Relaxed surfaces of Hf3N2 (P63mc)

Miller indices refer to the conventional cell with roughly a = 3.2 Å, c = 15.7 Å. A slab's termination, or an adsorbate's site, needn't be the most stable one. Unless it was free, the lattice is the bulk crystal's, which may come from another functional.

A (10-10) slab (24 Hf and 16 N atoms), relaxed in r2SCAN:
40
Lattice="3.1947 0 0 0 15.6844 0 0 0 27.9111" pbc="T T F"
Hf 0 7.869 7.74
N 1.597 9.239 8.391
Hf 1.597 5.205 8.551
N 0 3.913 9.314
Hf 0 10.355 9.452
N 1.597 11.755 10.244
Hf 1.597 7.791 10.309
Hf 1.597 2.752 10.368
N 0 1.384 11.164
Hf 0 5.3 11.235
N 0 9.206 11.218
Hf 0 12.963 11.173
Hf 1.597 0.08 11.984
N 1.597 3.946 12.125
Hf 1.597 10.418 12.171
N 0 11.799 12.984
Hf 0 2.662 13.08
Hf 0 7.846 13.056
N 1.597 1.339 13.859
Hf 1.597 5.296 13.96
Hf 1.597 13.138 13.951
N 1.597 9.181 14.052
Hf 0 10.504 14.831
Hf 0 0.004 14.855
N 0 3.957 14.928
Hf 1.597 2.575 15.74
N 1.597 11.788 15.786
Hf 1.597 7.922 15.927
N 0 1.364 16.693
Hf 0 5.121 16.738
N 0 9.227 16.747
Hf 0 13.143 16.676
Hf 1.597 10.594 17.543
Hf 1.597 15.633 17.602
N 1.597 3.913 17.668
Hf 0 2.513 18.46
N 0 11.755 18.597
Hf 1.597 13.047 19.361
N 1.597 1.397 19.52
Hf 0 0.027 20.171

A (10-14) slab (30 Hf and 20 N atoms), relaxed in r2SCAN with the first 13 atoms held:
50
Lattice="3.1947 0 0 0 19.1956 0 0 0 25.5476" pbc="T T F"
Hf 0 2.14 11.257
N 1.597 6.951 11.266
Hf 1.597 4.823 12.021
N 1.597 2.748 12.815
Hf 0 7.533 12.805
Hf 0 10.674 12.764
N 1.597 12.346 12.815
Hf 0 13.889 12.775
N 1.597 15.486 12.773
Hf 0 17.131 12.805
Hf 1.597 0.545 13.517
N 0 5.356 13.526
Hf 0 3.228 14.282
Hf 1.597 7.934 7.611
N 1.597 15.517 8.212
N 1.597 18.71 8.236
Hf 0 1.015 8.347
Hf 0 10.68 8.277
N 1.597 5.954 8.367
Hf 0 14.01 8.367
Hf 0 17.116 8.386
Hf 1.597 3.893 8.975
N 0 8.544 9.017
Hf 0 6.452 9.772
N 0 4.327 10.512
Hf 1.597 9.091 10.487
Hf 1.597 12.272 10.479
N 0 17.113 10.519
N 0 13.947 10.574
Hf 1.597 15.491 10.555
Hf 1.597 18.742 10.584
Hf 1.597 9.066 15.014
Hf 1.597 12.285 15.003
N 0 1.16 15.107
Hf 1.597 5.978 15.058
N 0 10.733 15.096
N 0 13.862 15.07
Hf 1.597 15.516 15.052
N 1.597 3.808 15.788
Hf 0 18.145 15.752
Hf 1.597 1.554 16.789
Hf 0 4.307 17.237
Hf 0 7.59 17.221
Hf 0 10.664 17.201
N 1.597 18.633 17.153
N 1.597 12.297 17.329
Hf 0 13.866 17.282
N 1.597 9.14 17.415
N 0 2.4 17.815
Hf 1.597 16.686 17.867

A (20-23) slab (48 Hf and 32 N atoms), relaxed in r2SCAN with the first 32 atoms held:
80
Lattice="3.1947 0 0 1.5973 32.4482 0 0 0 28.0346" pbc="T T F"
Hf 3.195 3.691 11.842
N 1.597 15.786 12.181
N 1.597 2.137 12.385
Hf 3.195 27.85 12.511
N 1.597 10.19 12.608
Hf 3.195 14.202 12.715
Hf 1.597 25.036 12.72
N 3.195 7.497 12.849
Hf 3.195 0.641 12.943
Hf 3.195 22.255 12.938
Hf 1.597 19.561 13.179
N 3.195 31.656 13.518
N 3.195 18.007 13.722
Hf 3.195 11.272 13.848
N 3.195 26.061 13.945
Hf 1.597 8.458 14.057
Hf 1.597 30.072 14.053
N 1.597 23.367 14.187
Hf 3.195 5.677 14.275
Hf 1.597 16.511 14.28
Hf 1.597 2.983 14.517
N 3.195 15.078 14.855
N 3.195 1.43 15.06
Hf 1.597 27.142 15.185
N 3.195 9.483 15.282
Hf 1.597 13.494 15.39
Hf 3.195 24.328 15.395
N 1.597 6.789 15.524
Hf 1.597 21.547 15.613
Hf 3.195 32.381 15.618
Hf 3.195 18.853 15.854
N 1.597 30.949 16.193
N 3.195 8.787 7.809
Hf 3.195 23.666 7.829
Hf 1.597 20.868 7.926
N 3.195 19.413 8.326
Hf 1.597 9.724 8.717
N 1.597 24.848 8.813
Hf 3.195 7.087 8.91
Hf 1.597 18.004 9.048
Hf 1.597 4.264 9.249
N 3.195 16.442 9.44
N 3.195 2.819 9.659
N 3.195 10.844 9.953
N 1.597 8.173 10.146
Hf 1.597 15.113 10.124
Hf 3.195 25.672 10.11
Hf 1.597 22.938 10.275
Hf 1.597 1.403 10.369
Hf 3.195 20.262 10.534
N 1.597 32.29 10.761
Hf 1.597 11.942 11.057
N 1.597 18.748 11.063
N 1.597 26.731 11.289
Hf 3.195 9.139 11.416
N 3.195 24.093 11.512
Hf 3.195 30.956 11.451
Hf 1.597 6.352 11.589
Hf 3.195 17.26 11.652
N 1.597 17.357 16.43
Hf 1.597 10.592 16.487
N 1.597 25.344 16.601
Hf 3.195 29.362 16.705
Hf 3.195 7.806 16.767
Hf 1.597 4.962 16.865
Hf 3.195 15.781 16.864
N 3.195 22.647 16.856
Hf 3.195 2.133 17.172
N 1.597 14.427 17.608
N 1.597 0.717 17.781
Hf 3.195 26.44 17.833
Hf 3.195 12.914 17.932
N 1.597 8.827 18.045
Hf 1.597 23.706 17.978
Hf 1.597 31.591 18.215
N 3.195 30.24 18.949
Hf 3.195 9.917 18.97
N 3.195 24.593 19.344
Hf 1.597 28.741 19.258
Hf 1.597 25.683 20.265

A (0001) slab (6 Hf and 4 N atoms), relaxed in r2SCAN with the first 4 atoms held:
10
Lattice="3.1947 0 0 -1.5973 2.7667 0 0 0 28.1419" pbc="T T F"
N 1.597 0.922 11.437
Hf 0 0 12.8
Hf 0 1.844 15.342
N 0 0 16.737
Hf 1.597 0.922 7.547
N 0 0 8.879
Hf 0 1.844 10.123
Hf 1.597 0.922 18.014
N 0 1.844 19.279
Hf 0 0 20.615

A (10-11) slab (24 Hf and 16 N atoms), relaxed in r2SCAN with the first 17 atoms held:
40
Lattice="3.1947 0 0 1.5973 15.9265 0 0 0 27.7272" pbc="T T F"
Hf 3.195 1.294 12.044
Hf 3.195 11.963 12.053
Hf 1.597 9.177 12.498
N 3.195 15.841 12.737
Hf 3.195 6.424 12.949
Hf 1.597 3.76 13.416
Hf 1.597 14.307 13.403
N 3.195 10.301 13.633
N 3.195 2.257 14.087
N 1.597 7.637 14.1
Hf 1.597 0.813 14.769
Hf 1.597 11.483 14.778
Hf 3.195 8.696 15.223
N 1.597 15.36 15.462
Hf 1.597 5.943 15.674
Hf 3.195 3.279 16.14
Hf 3.195 13.826 16.128
Hf 3.195 7.398 7.739
Hf 1.597 4.614 8.067
N 3.195 3.196 8.584
N 1.597 8.657 8.621
Hf 1.597 1.846 9.414
Hf 3.195 9.587 9.844
N 3.195 0.317 9.924
Hf 1.597 6.874 10.237
Hf 3.195 4.221 10.717
Hf 3.195 14.979 10.735
N 1.597 10.744 10.929
N 1.597 2.757 11.365
N 3.195 8.132 11.374
N 1.597 9.816 16.342
N 1.597 1.825 16.838
N 3.195 7.153 16.824
Hf 3.195 0.293 17.408
Hf 3.195 11.026 17.481
Hf 1.597 8.304 17.851
N 3.195 14.932 18.261
Hf 1.597 13.448 18.705
N 3.195 9.304 19.136
Hf 1.597 10.473 19.963

A (20-21) slab (48 Hf and 32 N atoms), relaxed in r2SCAN with the first 38 atoms held:
80
Lattice="3.1947 0 0 1.5973 31.4905 0 0 0 28.7861" pbc="T T F"
N 1.597 3.337 11.75
N 3.195 16.509 11.986
N 1.597 26.934 11.98
Hf 1.597 9.849 12.325
Hf 3.195 20.399 12.329
Hf 3.195 1.957 12.554
N 3.195 24.321 12.675
Hf 1.597 15.039 12.782
Hf 3.195 7.146 13.012
Hf 3.195 28.211 13.018
N 1.597 18.96 13.128
N 1.597 0.643 13.364
N 3.195 11.067 13.358
Hf 1.597 4.532 13.707
Hf 1.597 25.473 13.703
Hf 3.195 17.58 13.932
N 1.597 8.454 14.053
Hf 1.597 30.662 14.16
Hf 1.597 12.344 14.396
Hf 3.195 22.77 14.39
N 3.195 3.093 14.506
N 1.597 16.266 14.742
N 3.195 26.691 14.736
Hf 3.195 9.606 15.081
Hf 1.597 20.156 15.085
Hf 1.597 1.714 15.31
N 1.597 24.078 15.431
Hf 3.195 14.796 15.538
Hf 1.597 6.903 15.768
Hf 1.597 27.968 15.774
N 3.195 18.717 15.884
N 3.195 0.399 16.12
N 1.597 10.824 16.114
Hf 3.195 4.289 16.463
Hf 3.195 25.23 16.459
Hf 1.597 17.337 16.688
N 3.195 8.211 16.809
Hf 3.195 30.419 16.916
Hf 3.195 7.636 7.731
Hf 1.597 4.889 8.297
N 1.597 8.951 8.485
N 3.195 3.532 8.937
Hf 3.195 23.28 9.122
Hf 3.195 9.981 9.631
Hf 1.597 20.541 9.672
Hf 1.597 2.264 9.884
N 1.597 24.625 9.885
Hf 1.597 7.336 10.273
N 3.195 19.162 10.326
N 3.195 0.79 10.533
N 1.597 11.316 10.545
Hf 3.195 4.74 10.971
Hf 3.195 25.658 11.024
N 3.195 8.681 11.302
Hf 1.597 17.901 11.279
Hf 3.195 31.094 11.45
Hf 3.195 12.419 11.616
Hf 1.597 22.991 11.645
Hf 3.195 12.101 17.129
N 1.597 2.9 17.284
Hf 1.597 22.614 17.252
N 3.195 16.016 17.49
N 1.597 26.46 17.474
Hf 1.597 9.452 17.746
Hf 3.195 19.758 17.829
Hf 3.195 1.425 17.984
N 3.195 23.818 18.237
Hf 1.597 14.521 18.277
Hf 3.195 27.754 18.502
N 1.597 18.485 18.692
N 1.597 0.22 18.943
N 3.195 10.533 18.892
Hf 1.597 25.108 19.135
Hf 3.195 17.012 19.362
Hf 1.597 30.272 19.518
Hf 1.597 11.769 19.782
N 1.597 15.799 20.315
N 3.195 26.213 20.327
Hf 3.195 14.363 20.826
Hf 1.597 27.44 21.04

A (10-14) slab (30 Hf and 20 N atoms), relaxed in r2SCAN with the first 18 atoms held:
50
Lattice="3.1947 0 0 0 19.1956 0 0 0 25.5602" pbc="T T F"
Hf 0 9.608 11.278
N 0 1.075 12.03
Hf 1.597 15.459 12.021
Hf 1.597 18.674 12.032
Hf 1.597 2.721 12.062
N 0 7.533 12.072
Hf 1.597 12.318 12.062
N 0 17.131 12.072
Hf 0 5.33 12.775
N 1.597 10.141 12.784
Hf 1.597 8.013 13.539
Hf 0 1.126 14.323
N 1.597 5.938 14.332
Hf 0 10.723 14.323
Hf 0 13.864 14.282
N 1.597 15.536 14.332
Hf 0 17.079 14.293
N 1.597 18.676 14.291
N 0 1.052 7.484
N 0 4.247 7.481
Hf 1.597 2.659 7.636
Hf 1.597 5.74 7.597
Hf 1.597 18.732 7.619
N 0 10.512 7.749
Hf 1.597 15.418 7.658
Hf 0 8.592 8.311
N 1.597 13.492 8.432
Hf 1.597 11.317 8.777
Hf 0 17.029 9.744
Hf 0 1.068 9.814
N 1.597 2.67 9.771
Hf 0 4.301 9.826
N 1.597 9.103 9.792
Hf 0 13.881 9.818
N 1.597 18.72 9.827
Hf 1.597 6.874 10.524
N 0 11.733 10.494
Hf 1.597 3.768 15.069
N 0 8.573 15.071
Hf 0 6.434 15.784
Hf 1.597 12.37 16.487
Hf 1.597 15.444 16.457
Hf 1.597 18.611 16.533
N 0 4.4 16.573
Hf 1.597 9.021 16.559
N 0 17.065 16.603
N 0 13.906 16.685
N 1.597 6.962 17.2
Hf 0 2.215 17.278
Hf 1.597 4.96 17.933

A (1 0 -1 11) slab (54 Hf and 36 N atoms), relaxed in r2SCAN with the first 42 atoms held:
90
Lattice="3.1947 0 0 1.5973 34.2372 0 0 0 28.7942" pbc="T T F"
Hf 1.597 13.808 11.741
Hf 3.195 2.42 11.788
N 1.597 16.045 12.056
N 3.195 27.49 12.12
N 1.597 32.753 12.267
Hf 3.195 6.863 12.358
Hf 1.597 18.309 12.422
Hf 3.195 23.572 12.57
N 3.195 9.142 12.754
Hf 1.597 28.877 12.798
Hf 3.195 11.349 13.009
Hf 3.195 34.198 13.056
N 3.195 13.585 13.323
N 1.597 25.031 13.387
N 3.195 30.294 13.534
Hf 1.597 4.404 13.626
Hf 3.195 15.849 13.69
Hf 1.597 21.113 13.837
N 1.597 6.683 14.021
Hf 3.195 26.418 14.065
Hf 1.597 8.889 14.276
Hf 1.597 31.738 14.323
N 1.597 11.126 14.59
N 3.195 22.572 14.655
N 1.597 27.835 14.802
Hf 3.195 1.945 14.893
Hf 1.597 13.39 14.957
Hf 3.195 18.654 15.105
N 3.195 4.223 15.288
Hf 1.597 23.958 15.333
Hf 3.195 6.43 15.544
Hf 3.195 29.279 15.591
N 3.195 8.667 15.858
N 1.597 20.112 15.922
N 3.195 25.376 16.069
Hf 3.195 10.931 16.224
Hf 3.195 33.723 16.161
Hf 1.597 16.194 16.372
N 1.597 1.764 16.556
Hf 3.195 21.499 16.6
Hf 1.597 3.971 16.811
Hf 1.597 26.82 16.858
Hf 3.195 33.504 7.705
N 3.195 0.686 8.262
Hf 1.597 31.003 8.793
Hf 1.597 2.018 9.122
N 3.195 32.402 9.586
N 3.195 3.487 9.704
Hf 3.195 11.943 9.913
Hf 3.195 28.522 10.071
N 3.195 13.996 10.303
Hf 1.597 33.787 10.298
Hf 1.597 4.809 10.474
Hf 3.195 16.318 10.582
N 1.597 29.942 10.836
N 1.597 1.016 11.002
N 3.195 18.476 10.962
Hf 1.597 9.336 11.08
Hf 3.195 20.556 11.169
Hf 1.597 26.058 11.333
N 1.597 11.582 11.453
Hf 3.195 31.334 11.519
N 1.597 6.196 17.119
N 3.195 17.651 17.18
N 1.597 22.926 17.336
Hf 1.597 31.273 17.393
Hf 1.597 8.424 17.469
Hf 3.195 13.901 17.608
Hf 1.597 19.074 17.835
N 1.597 33.522 17.775
Hf 3.195 1.505 18.092
Hf 3.195 24.398 18.15
N 3.195 3.712 18.388
N 1.597 15.166 18.532
N 3.195 20.464 18.578
Hf 3.195 5.933 18.749
Hf 3.195 28.782 18.695
Hf 3.195 16.624 19.025
N 3.195 31.048 19.078
Hf 3.195 33.249 19.331
Hf 1.597 21.929 19.385
N 1.597 1.235 19.657
N 1.597 18.011 19.886
Hf 1.597 26.591 19.94
Hf 1.597 3.457 20.019
N 1.597 28.674 20.22
Hf 3.195 19.436 20.463
Hf 1.597 30.784 20.495
N 1.597 33.079 20.799
Hf 3.195 0.878 21.188

A (1 0 -1 10) slab (48 Hf and 32 N atoms), relaxed in r2SCAN with the first 36 atoms held:
80
Lattice="3.1947 0 0 0 31.8032 0 0 0 28.7067" pbc="T T F"
Hf 0 7.068 12.048
N 0 30.527 12.289
N 0 9.36 12.352
N 1.597 25.262 12.352
Hf 0 11.575 12.519
N 0 13.823 12.744
Hf 1.597 0.198 13.02
Hf 0 16.1 13.02
Hf 1.597 21.365 12.958
Hf 0 26.675 12.974
Hf 1.597 4.661 13.413
N 1.597 6.953 13.716
N 0 22.855 13.716
N 1.597 28.12 13.654
Hf 1.597 9.168 13.884
N 1.597 11.416 14.108
Hf 0 18.958 14.322
Hf 1.597 24.268 14.338
Hf 1.597 13.693 14.384
Hf 0 29.594 14.384
Hf 0 2.254 14.777
N 0 25.713 15.018
N 0 4.547 15.081
N 1.597 20.448 15.081
Hf 0 6.762 15.248
N 0 9.009 15.473
Hf 0 11.286 15.749
Hf 1.597 16.551 15.687
Hf 0 21.861 15.703
Hf 1.597 27.188 15.749
Hf 1.597 31.651 16.141
N 1.597 2.14 16.445
N 0 18.041 16.445
N 1.597 23.306 16.382
Hf 1.597 4.355 16.613
N 1.597 6.602 16.837
Hf 1.597 31.105 7.711
N 0 0.744 8.219
Hf 0 28.65 8.888
Hf 1.597 2.103 9.033
N 0 3.584 9.561
N 1.597 30.078 9.631
Hf 1.597 4.948 10.269
Hf 1.597 26.216 10.267
Hf 0 31.489 10.29
Hf 1.597 9.636 10.763
N 1.597 1.186 10.944
N 0 27.662 10.972
N 1.597 11.7 11.07
Hf 1.597 14.04 11.268
N 1.597 16.204 11.559
Hf 0 23.792 11.62
Hf 1.597 29.079 11.598
Hf 0 2.636 11.704
Hf 1.597 18.291 11.672
Hf 0 14.316 17.024
Hf 1.597 19.479 17.029
Hf 1.597 8.844 17.092
Hf 0 24.759 17.115
Hf 0 29.254 17.468
N 0 20.894 17.742
N 0 31.518 17.76
N 1.597 15.611 17.895
Hf 0 1.944 17.99
N 0 4.162 18.201
Hf 0 17.088 18.331
Hf 0 6.406 18.458
Hf 1.597 22.429 18.537
Hf 1.597 26.816 18.86
N 1.597 18.523 19.114
N 1.597 29.095 19.162
Hf 1.597 31.305 19.328
N 1.597 1.736 19.565
Hf 0 20.01 19.665
Hf 1.597 3.965 19.84
Hf 0 24.681 20.214
N 0 26.77 20.389
Hf 0 28.888 20.588
N 0 31.194 20.8
Hf 0 1.443 21.107

A (10-12) slab (24 Hf and 16 N atoms), relaxed in r2SCAN with the first 19 atoms held:
40
Lattice="3.1947 0 0 0 16.6318 0 0 0 26.7353" pbc="T T F"
Hf 0 3.14 11.408
Hf 1.597 5.844 11.384
Hf 0 8.634 11.391
Hf 1.597 11.456 11.408
N 1.597 1.548 11.824
Hf 0 0.011 12.26
N 0 6.853 12.718
N 1.597 9.557 12.694
N 1.597 15.169 12.718
Hf 0 13.547 13.124
Hf 1.597 2.22 14.017
Hf 0 4.924 13.993
Hf 1.597 7.714 14
Hf 0 10.536 14.017
N 0 0.627 14.433
Hf 1.597 15.723 14.869
N 1.597 5.933 15.327
N 0 8.637 15.303
N 0 14.249 15.327
N 0 8.608 7.807
Hf 0 6.817 8.753
Hf 1.597 9.476 8.796
Hf 1.597 3.946 8.882
N 0 2.467 9.162
Hf 1.597 0.991 9.752
N 0 16.033 10.017
N 1.597 7.782 10.069
N 0 10.444 10.137
Hf 1.597 14.647 10.598
Hf 1.597 12.626 15.713
Hf 1.597 4.005 16.516
Hf 0 1.161 16.595
Hf 0 6.842 16.647
Hf 1.597 9.63 16.589
N 1.597 16.337 17.088
Hf 0 14.736 17.393
N 1.597 7.75 18.005
N 1.597 13.332 18.023
Hf 0 11.818 18.215
Hf 0 8.761 19.013

A (10-17) slab (36 Hf and 24 N atoms), relaxed in r2SCAN with the first 22 atoms held:
60
Lattice="3.1947 0 0 1.5973 24.9212 0 0 0 25.503" pbc="T T F"
Hf 3.195 3.324 11.038
Hf 3.195 19.893 10.982
N 1.597 21.488 11.486
Hf 1.597 14.71 11.909
Hf 3.195 22.984 11.868
N 1.597 12.419 12.01
Hf 1.597 10.165 12.158
N 1.597 24.521 12.301
Hf 1.597 5.641 12.433
N 1.597 7.952 12.357
Hf 1.597 17.743 12.724
Hf 1.597 1.174 12.779
N 3.195 19.338 13.227
Hf 3.195 12.56 13.65
Hf 1.597 20.834 13.609
N 3.195 10.269 13.752
Hf 3.195 8.015 13.899
N 3.195 22.371 14.042
N 3.195 5.802 14.098
Hf 3.195 3.491 14.175
Hf 3.195 15.593 14.465
Hf 1.597 23.945 14.521
Hf 3.195 24.278 7.685
N 3.195 0.868 7.948
Hf 1.597 2.362 8.515
Hf 1.597 18.777 8.489
Hf 1.597 14.519 8.725
N 1.597 16.713 8.705
N 3.195 3.923 8.783
Hf 1.597 10.144 9.007
N 1.597 12.228 8.965
Hf 1.597 5.375 9.279
Hf 1.597 22.03 9.274
N 3.195 23.624 9.733
Hf 3.195 0.202 10.178
Hf 3.195 16.796 10.158
N 3.195 14.57 10.265
Hf 3.195 12.366 10.418
N 1.597 1.775 10.556
N 3.195 10.115 10.575
Hf 3.195 7.794 10.688
N 1.597 17.195 14.973
Hf 3.195 18.708 15.309
Hf 1.597 10.399 15.425
N 1.597 8.094 15.487
Hf 1.597 5.846 15.662
N 1.597 20.223 15.776
Hf 1.597 1.331 15.929
N 1.597 3.63 15.855
Hf 1.597 13.61 16.136
Hf 3.195 21.862 16.3
N 3.195 15.049 16.792
Hf 1.597 16.572 16.985
N 3.195 5.995 17.119
Hf 3.195 8.076 17.061
Hf 3.195 3.656 17.292
N 3.195 1.531 17.444
N 3.195 18.114 17.528
Hf 1.597 24.361 17.599
Hf 1.597 19.668 17.821

A (10-15) slab (30 Hf and 20 N atoms), relaxed in r2SCAN with the first 18 atoms held:
50
Lattice="3.1947 0 0 1.5973 20.9131 0 0 0 25.3273" pbc="T T F"
N 1.597 1.424 11.142
Hf 3.195 6.183 11.65
Hf 3.195 20.071 11.602
Hf 3.195 9.309 11.948
N 3.195 3.94 12.132
N 1.597 10.966 12.179
Hf 3.195 12.504 12.307
N 1.597 14.092 12.477
Hf 3.195 1.742 12.652
Hf 3.195 15.724 12.687
N 1.597 20.507 13.217
Hf 1.597 4.353 13.725
Hf 1.597 18.241 13.677
Hf 1.597 7.479 14.023
N 1.597 2.11 14.206
N 3.195 9.136 14.254
Hf 1.597 10.674 14.381
N 3.195 12.262 14.552
Hf 3.195 9.694 7.599
Hf 3.195 13.043 7.931
N 1.597 14.582 7.968
N 3.195 7.658 8.132
Hf 3.195 16.17 8.288
N 1.597 17.768 8.307
Hf 3.195 5.501 8.56
Hf 3.195 19.257 8.586
N 3.195 3.224 9.169
Hf 3.195 1.14 9.56
Hf 1.597 7.965 9.551
Hf 1.597 11.12 9.843
N 1.597 5.788 10.044
N 3.195 12.796 10.111
Hf 1.597 14.336 10.28
N 3.195 15.939 10.403
Hf 1.597 3.637 10.541
Hf 1.597 17.555 10.645
Hf 1.597 13.896 14.751
Hf 3.195 20.799 14.775
N 3.195 18.663 15.309
Hf 3.195 2.402 15.722
Hf 3.195 16.407 15.757
Hf 3.195 5.762 16.049
N 3.195 0.352 16.146
N 1.597 7.277 16.42
Hf 3.195 8.83 16.357
N 1.597 10.443 16.675
Hf 1.597 18.89 16.725
Hf 3.195 12.008 16.773
N 1.597 16.846 17.227
Hf 1.597 14.796 17.686
